Relaxed point defects in SiCu2Se3 (Cc)

Each is one defect in a periodic cell, named by the atoms that it adds and removes. Nearby atoms may have rearranged, and its site needn't be the most stable one. Unless it was free, the lattice is the bulk crystal's, which may come from another functional.

Cu in place of one Si atom (Cu17Se24Si7, charge -3), relaxed in r2SCAN:
48
Lattice="-5.4052 5.8637 6.3798 -5.4052 -5.8637 6.3798 7.9462 5.8637 6.2745" pbc="T T T"
Si -1.033 -1.063 3.161
Se 1.183 2.997 3.896
Se -2.133 0.925 4.016
Cu 1.243 2.963 6.271
Cu 4.563 4.828 6.308
Cu -2.042 -2.917 6.404
Si -2.061 0.992 6.42
Cu -2.107 4.912 6.367
Cu -5.305 -4.905 6.46
Se 0.123 0.992 7.038
Se 3.52 2.826 7.029
Se -3.133 2.883 7.086
Se -3.186 -0.963 7.208
Se 0.224 4.931 7.197
Se 6.813 4.92 7.166
Cu 0.218 0.978 9.437
Cu 3.563 2.849 9.425
Cu 3.505 6.885 9.417
Cu -6.543 -2.924 9.476
Cu -6.548 1.019 9.519
Cu -3.128 2.891 9.489
Cu -3.141 6.874 9.491
Cu 0.228 8.758 9.505
Si -3.069 -1.036 9.618
Si 0.32 4.84 9.604
Se -0.891 -0.987 10.244
Se -0.824 2.994 10.236
Se -4.251 4.867 10.23
Se 2.495 4.866 10.22
Se 2.515 8.897 10.231
Se -7.606 -0.964 10.319
Se 2.462 0.919 10.298
Se -4.209 0.919 10.392
Se -7.537 3.001 10.391
Se -0.843 6.777 10.377
Cu 2.405 4.81 12.65
Cu -4.214 4.898 12.617
Cu 2.516 8.874 12.638
Cu -0.759 3.023 12.657
Si -4.044 1.018 12.818
Si -0.723 6.853 12.778
Se -1.861 1.008 13.38
Se 1.431 2.855 13.424
Se 1.449 6.868 13.392
Se -8.47 0.999 13.542
Se -5.135 2.882 13.481
Se -1.917 4.945 13.486
Si -1.837 4.956 15.933

Cu in place of one Si atom (Cu17Se24Si7, charge -2, atomic moments summing to 0.9 μB), loosely relaxed in r2SCAN:
48
Lattice="-5.4052 5.8637 6.3798 -5.4052 -5.8637 6.3798 7.9462 5.8637 6.2745" pbc="T T T"
Si -1.022 -1.059 3.177
Se 1.186 2.984 3.882
Se -2.124 0.928 4.022
Cu 1.239 2.949 6.259
Cu 4.563 4.834 6.307
Cu -5.352 -4.87 6.435
Si -2.051 0.994 6.426
Cu -2.109 4.916 6.368
Se 3.511 2.839 7.025
Se 0.136 0.984 7.052
Se -3.134 2.877 7.097
Se -3.184 -0.962 7.205
Se 0.216 4.924 7.184
Se 6.813 4.916 7.179
Cu 0.222 0.979 9.45
Cu 3.571 2.865 9.412
Cu 3.515 6.887 9.426
Cu -6.531 -2.91 9.483
Cu -6.546 1.027 9.511
Cu -3.114 2.888 9.494
Cu -3.137 6.858 9.482
Cu 0.239 8.765 9.502
Si -3.063 -1.035 9.614
Si 0.317 4.845 9.599
Se -0.888 -0.99 10.246
Se -0.813 2.988 10.25
Se -4.241 4.861 10.246
Se 2.492 4.872 10.213
Se 2.517 8.893 10.239
Se -7.592 -0.955 10.323
Se 2.484 0.932 10.286
Se -4.21 0.918 10.384
Se -7.539 3.003 10.388
Se -0.849 6.786 10.366
Cu 2.422 4.813 12.636
Cu -4.218 4.876 12.635
Cu 2.519 8.871 12.642
Cu -0.781 3.026 12.655
Si -4.045 1.009 12.806
Cu -7.448 2.91 12.776
Si -0.733 6.862 12.779
Se -1.864 1.006 13.393
Se 1.422 2.878 13.427
Se 1.44 6.868 13.386
Se -8.513 0.989 13.523
Se -5.154 2.865 13.481
Se -1.921 4.949 13.508
Si -1.826 4.943 15.944

Si in place of one Se atom (Cu16Se23Si9, charge -2), loosely relaxed in r2SCAN:
48
Lattice="-5.4052 5.8637 6.3798 -5.4052 -5.8637 6.3798 7.9462 5.8637 6.2745" pbc="T T T"
Cu -0.994 2.881 3.121
Si -0.993 -0.989 3.284
Se 1.254 3.03 3.936
Se -2.096 0.941 4.03
Cu -2.1 -2.811 6.346
Cu 1.25 3.014 6.308
Cu -2.147 4.862 6.294
Cu 4.56 4.87 6.282
Cu -5.378 -1.024 6.394
Cu -5.377 2.946 6.384
Si -5.348 -4.862 6.475
Si -2.082 0.857 6.534
Se 0.162 1.03 7.039
Si -3.242 -1.025 7.114
Se -3.097 2.864 7.093
Se 3.524 2.887 7.084
Se 6.866 4.921 7.14
Se 0.156 4.966 7.171
Si -3.028 -1.03 9.398
Cu 0.152 0.972 9.427
Cu -6.46 1.01 9.499
Cu -3.15 2.874 9.481
Cu 3.557 2.912 9.478
Cu 3.548 6.85 9.468
Cu -3.194 6.892 9.474
Cu 0.221 8.783 9.49
Si 0.28 4.865 9.584
Se -0.84 3.003 10.237
Se 2.442 4.88 10.24
Se 2.523 8.867 10.244
Se -7.522 -0.995 10.259
Se -0.883 -0.99 10.274
Se 2.472 0.925 10.33
Se -7.49 2.994 10.299
Se -4.212 4.875 10.262
Se -4.174 0.899 10.404
Se -0.875 6.806 10.358
Cu -0.848 2.976 12.624
Cu -4.236 4.871 12.681
Si -4.076 1.031 12.776
Si -0.753 6.907 12.783
Se -8.573 0.997 13.443
Se -1.904 0.993 13.437
Se 1.437 2.833 13.377
Se 1.43 6.822 13.357
Se -5.223 2.854 13.473
Se -1.907 4.949 13.536
Si -1.763 4.854 15.951

Si in place of one Cu atom (Cu15Se24Si9, charge +3), loosely relaxed in r2SCAN:
48
Lattice="-5.4052 5.8637 6.3798 -5.4052 -5.8637 6.3798 7.9462 5.8637 6.2745" pbc="T T T"
Cu -1.02 2.87 3.126
Si -0.963 -1.067 3.367
Se 1.227 3.001 3.924
Se -2.13 0.915 3.998
Cu 1.234 2.999 6.303
Cu -2.139 4.901 6.263
Cu 4.556 4.864 6.267
Si -5.286 -4.802 6.387
Cu -2.022 -2.878 6.355
Si -2.025 0.885 6.384
Se 0.12 1.021 7.049
Se -3.16 2.891 7.098
Se 3.51 2.895 7.075
Se 6.876 4.902 7.058
Se -3.192 -0.96 7.234
Se 0.147 4.947 7.186
Cu 0.138 1.003 9.44
Cu 3.509 6.791 9.447
Cu -6.45 1.04 9.539
Cu -3.164 2.914 9.513
Cu 3.559 2.905 9.452
Cu -3.195 6.888 9.473
Cu 0.182 8.73 9.517
Si 0.253 4.833 9.585
Si -3.039 -1.023 9.663
Se -7.483 -0.989 10.243
Se -0.856 -0.988 10.249
Se -0.882 2.985 10.23
Se 2.426 4.845 10.225
Se 2.511 8.823 10.244
Se 2.455 0.954 10.287
Se -7.532 2.978 10.346
Se -4.195 4.892 10.289
Se -4.177 0.923 10.404
Se -0.9 6.781 10.353
Cu -0.851 2.96 12.605
Cu 2.461 4.81 12.619
Si 2.591 8.795 12.571
Cu -4.205 4.884 12.698
Si -0.833 6.927 12.72
Si -4.079 1.007 12.814
Se -1.893 0.985 13.446
Se 1.417 2.804 13.401
Se 1.47 6.881 13.381
Se -8.551 1.009 13.459
Se -5.165 2.875 13.515
Se -1.877 4.93 13.532
Si -1.708 4.962 15.93

Si in place of one Cu atom (Cu15Se24Si9, charge +2, atomic moments summing to 0.7 μB), relaxed in r2SCAN:
48
Lattice="-5.4052 5.8637 6.3798 -5.4052 -5.8637 6.3798 7.9462 5.8637 6.2745" pbc="T T T"
Cu -1.042 2.891 3.14
Si -0.987 -1.009 3.336
Se 1.223 2.999 3.915
Se -2.116 0.933 4.062
Cu 4.447 4.846 6.228
Cu -2.076 -2.916 6.317
Cu 1.25 2.993 6.293
Cu -2.157 4.862 6.288
Si -1.946 0.886 6.431
Si -5.35 -4.802 6.475
Se 0.207 0.988 7.066
Se -3.078 2.81 7.101
Se 3.515 2.857 7.081
Se -3.157 -0.966 7.229
Se 0.149 4.937 7.178
Se 6.683 5.105 7.227
Cu 3.552 6.768 9.423
Cu -6.46 1.04 9.521
Cu 0.151 1.01 9.454
Cu -3.146 2.898 9.503
Cu 3.545 2.862 9.464
Cu -3.189 6.88 9.481
Cu 0.203 8.73 9.483
Si -3.039 -1.027 9.646
Si 0.271 4.835 9.582
Se 2.54 8.802 10.137
Se -0.851 -0.997 10.231
Se -0.865 2.994 10.243
Se 2.45 4.839 10.211
Se -7.505 -0.973 10.266
Se 2.445 0.924 10.344
Se -7.527 2.999 10.317
Se -4.206 4.877 10.265
Se -0.885 6.783 10.348
Se -4.184 0.918 10.39
Cu -0.821 2.961 12.623
Cu 2.506 4.857 12.607
Si 2.613 8.876 12.551
Cu -4.19 4.847 12.674
Si -0.795 6.902 12.725
Si -4.102 1.013 12.802
Se -1.921 0.995 13.416
Se 1.446 2.892 13.411
Se 1.466 6.876 13.366
Se -8.588 0.977 13.469
Se -5.213 2.867 13.476
Se -1.869 4.929 13.534
Si -1.729 4.933 15.932
